Relaxed surfaces of Ca2PbF8 (C2/m)

Miller indices refer to the conventional cell with roughly a = 10.0 Å, b = 7.6 Å, c = 4.6 Å, beta = 107.8°. A slab's termination, or an adsorbate's site, needn't be the most stable one. Unless it was free, the lattice is the bulk crystal's, which may come from another functional.

A (001) slab with CO added as an adsorbate (1 C, 4 Ca, 16 F, 1 O and 2 Pb atoms), relaxed in r2SCAN with the first 11 atoms held:
24
Lattice="6.173 0 0 -1.6956 5.9356 0 0 0 22.405" pbc="T T F"
F 5.95 0.168 6.307
F -0.838 3.43 6.404
F 0.949 5.799 6.404
Ca 4.158 1.52 6.601
F 2.53 2.748 7.147
Pb -0.616 5.121 7.581
F 4.319 1.399 8.741
F 0.68 4.144 8.811
F 1.099 0.87 8.854
F 3.943 4.639 8.854
Ca 2.48 2.786 9.345
Ca 5.414 0.572 10.553
F 0.625 2.483 11.044
F 2.262 4.651 11.046
F -0.651 5.149 11.083
F 3.586 1.95 11.169
Pb 0.643 4.17 12.312
F 5.381 0.596 12.751
Ca 3.742 1.831 13.331
F -0.924 3.502 13.49
F 0.856 5.858 13.494
F 1.941 3.185 13.595
C 5.226 0.789 15.438
O 6.069 0.225 15.919

A (001) slab with CO added as an adsorbate (1 C, 4 Ca, 16 F, 1 O and 2 Pb atoms), relaxed in r2SCAN with the first 11 atoms held:
24
Lattice="6.173 0 0 -1.6956 5.9356 0 0 0 22.405" pbc="T T F"
F 5.95 0.168 6.307
F -0.838 3.43 6.404
F 0.949 5.799 6.404
Ca 4.158 1.52 6.601
F 2.53 2.748 7.147
Pb -0.616 5.121 7.581
F 4.319 1.399 8.741
F 0.68 4.144 8.811
F 1.099 0.87 8.854
F 3.943 4.639 8.854
Ca 2.48 2.786 9.345
Ca 5.416 0.571 10.561
F 0.625 2.483 11.049
F 2.26 4.652 11.05
F -0.648 5.153 11.092
F 3.583 1.95 11.161
Pb 0.645 4.169 12.318
F 5.373 0.597 12.762
Ca 3.74 1.822 13.315
F -0.919 3.496 13.501
F 0.862 5.848 13.516
F 1.944 3.188 13.599
C 3.798 2.606 16.03
O 3.819 3.155 17.009

A (001) slab (4 Ca, 16 F and 2 Pb atoms), relaxed in r2SCAN with the first 11 atoms held:
22
Lattice="6.173 0 0 -1.6956 5.9356 0 0 0 22.405" pbc="T T F"
F 5.95 0.168 6.307
F -0.838 3.43 6.404
F 0.949 5.799 6.404
Ca 4.158 1.52 6.601
F 2.53 2.748 7.147
Pb -0.616 5.121 7.581
F 4.319 1.399 8.741
F 0.68 4.144 8.811
F 1.099 0.87 8.854
F 3.943 4.639 8.854
Ca 2.48 2.786 9.345
Ca 5.418 0.569 10.559
F 0.626 2.484 11.05
F 2.262 4.65 11.051
F -0.648 5.147 11.094
F 3.586 1.95 11.163
Pb 0.647 4.168 12.322
F 5.37 0.606 12.758
Ca 3.742 1.833 13.306
F -0.92 3.49 13.499
F 0.871 5.859 13.502
F 1.951 3.182 13.594
